Relaxed surfaces of Ti3Ag2 (I4/mmm)

Miller indices refer to the conventional cell with roughly a = 2.9 Å, c = 19.9 Å. A slab's termination, or an adsorbate's site, needn't be the most stable one. Unless it was free, the lattice is the bulk crystal's, which may come from another functional.

A (001) slab (4 Ag and 6 Ti atoms), relaxed in r2SCAN:
10
Lattice="2.8897 0 0 0 2.8897 0 0 0 33.1499" pbc="T T F"
Ag 0 0 7.415
Ti 1.445 1.445 9.465
Ti 0 0 11.447
Ti 1.445 1.445 13.428
Ag 0 0 15.528
Ag 1.445 1.445 17.622
Ti 0 0 19.722
Ti 1.445 1.445 21.703
Ti 0 0 23.685
Ag 1.445 1.445 25.735
